Relaxed crystal structures

YAgSn (P63mc), relaxed in r2SCAN:
{"group": "P6_3mc", "cell": {"a": 4.705, "c": 7.446}, "sites": [["Y", "2a", 0, 0, 0], ["Ag", "2b", "1/3", "2/3", 0.186], ["Sn", "2b", "1/3", "2/3", 0.7809]]}

YPtAs (P63mc), relaxed in r2SCAN:
{"group": "P6_3mc", "cell": {"a": 4.267, "c": 7.707}, "sites": [["Y", "2a", 0, 0, 0], ["Pt", "2b", "1/3", "2/3", 0.2334], ["As", "2b", "1/3", "2/3", 0.7639]]}

YPdAs (P63mc), relaxed in r2SCAN:
{"group": "P6_3mc", "cell": {"a": 4.308, "c": 7.438}, "sites": [["Y", "2a", 0, 0, 0], ["Pd", "2b", "1/3", "2/3", 0.2268], ["As", "2b", "1/3", "2/3", 0.7738]]}

YPtGe (P63/mmc), relaxed in r2SCAN:
{"group": "P6_3/mmc", "cell": {"a": 4.339, "c": 7.36}, "sites": [["Y", "2a", 0, 0, 0], ["Pt", "2c", "1/3", "2/3", 0.25], ["Ge", "2d", "1/3", "2/3", 0.75]]}

YAuGa (P63/mmc), relaxed in r2SCAN:
{"group": "P6_3/mmc", "cell": {"a": 4.486, "c": 7.165}, "sites": [["Y", "2a", 0, 0, 0], ["Au", "2c", "1/3", "2/3", 0.25], ["Ga", "2d", "1/3", "2/3", 0.75]]}
